Relaxed structures: Ta(110) on HfN(110) (rock salt structure)

The metal film is strained to fit the substrate, and the learned potential PET-MAD placed it. DFT then relaxed the substrate's upper half and the film's two nearest planes, with the rest of the film rigid.

The substrate's slab alone (36 Hf and 36 N atoms), relaxed in r2SCAN+rVV10:
72
Lattice="3.1926 4.515 0 -12.7705 9.0301 0 0 0 28.2559" pbc="T T F"
Hf -0.001 0.004 5.5
Hf -6.387 4.519 5.5
Hf -3.194 4.519 5.5
Hf -0.002 4.519 5.5
Hf -9.579 9.034 5.5
Hf -6.387 9.034 5.5
N -3.194 2.262 5.567
N -0.002 2.262 5.567
N -9.579 6.777 5.567
N -6.387 6.777 5.567
N -3.194 6.777 5.567
N -9.579 11.292 5.567
Hf -1.598 2.262 6.962
Hf 1.594 2.262 6.962
N -4.79 4.52 7.036
N -1.597 4.52 7.036
N 1.595 4.52 7.036
Hf -7.983 6.777 6.962
Hf -4.791 6.777 6.962
Hf -1.598 6.777 6.962
N -11.175 9.035 7.036
N -7.983 9.035 7.036
N -4.79 9.035 7.036
Hf -7.983 11.292 6.962
Hf 0 0 8.647
N -3.193 2.257 8.647
N 0 2.257 8.647
Hf -6.385 4.515 8.647
Hf -3.193 4.515 8.647
Hf 0 4.515 8.647
N -9.578 6.772 8.647
N -6.385 6.773 8.647
N -3.193 6.772 8.647
Hf -9.578 9.03 8.647
Hf -6.385 9.03 8.647
N -9.578 11.288 8.647
Hf -1.596 2.258 10.282
Hf 1.597 2.258 10.282
N -4.789 4.516 10.25
N -1.596 4.516 10.25
N 1.597 4.516 10.25
Hf -7.981 6.773 10.282
Hf -4.788 6.773 10.282
Hf -1.596 6.773 10.282
N -11.174 9.031 10.25
N -7.981 9.031 10.25
N -4.789 9.031 10.25
Hf -7.981 11.288 10.282
N 0 2.256 11.881
Hf -3.192 4.513 11.946
Hf 0.001 4.513 11.946
Hf 3.193 4.513 11.946
N -6.385 6.771 11.881
N -3.192 6.771 11.881
N 0 6.771 11.881
Hf -9.577 9.028 11.946
Hf -6.385 9.028 11.946
Hf -3.192 9.028 11.946
N -9.577 11.286 11.881
N -6.385 11.286 11.881
N -4.788 4.515 13.344
N -1.596 4.515 13.344
N 1.597 4.515 13.344
N -11.174 9.03 13.344
N -7.981 9.03 13.344
N -4.788 9.03 13.344
Hf -1.596 2.255 13.408
Hf -7.981 6.77 13.408
Hf -4.788 6.77 13.408
Hf -1.596 6.77 13.408
Hf -11.173 11.285 13.408
Hf -7.981 11.285 13.408

The strained film alone (44 Ta atoms), relaxed in r2SCAN+rVV10:
44
Lattice="3.1926 4.515 0 -12.7705 9.0301 0 0 0 28.2559" pbc="T T F"
Ta -0.354 3.299 15.863
Ta -2.966 4.53 15.863
Ta 2.549 4.941 15.863
Ta -5.578 5.762 15.863
Ta -0.063 6.172 15.863
Ta -8.19 6.993 15.863
Ta -2.675 7.404 15.863
Ta -10.802 8.225 15.863
Ta -5.288 8.635 15.863
Ta -7.9 9.866 15.863
Ta -10.512 11.098 15.863
Ta 0.807 1.245 18.053
Ta -1.806 2.476 18.053
Ta -4.418 3.707 18.053
Ta 1.097 4.118 18.053
Ta -1.515 5.349 18.053
Ta -4.127 6.581 18.053
Ta -6.74 7.812 18.053
Ta -9.352 9.043 18.053
Ta -3.837 9.454 18.053
Ta -6.449 10.685 18.053
Ta -9.061 11.917 18.053
Ta -0.353 3.295 20.328
Ta -2.965 4.526 20.328
Ta 2.55 4.936 20.328
Ta -5.577 5.757 20.328
Ta -0.062 6.168 20.328
Ta -8.189 6.989 20.328
Ta -2.675 7.399 20.328
Ta -10.801 8.22 20.328
Ta -5.287 8.631 20.328
Ta -7.899 9.862 20.328
Ta -10.511 11.093 20.328
Ta 0.808 1.242 22.658
Ta -1.804 2.474 22.658
Ta -4.416 3.705 22.658
Ta 1.098 4.115 22.658
Ta -1.514 5.347 22.658
Ta -4.126 6.578 22.658
Ta -6.738 7.81 22.658
Ta -9.35 9.041 22.658
Ta -3.836 9.451 22.658
Ta -6.448 10.683 22.658
Ta -9.06 11.914 22.658
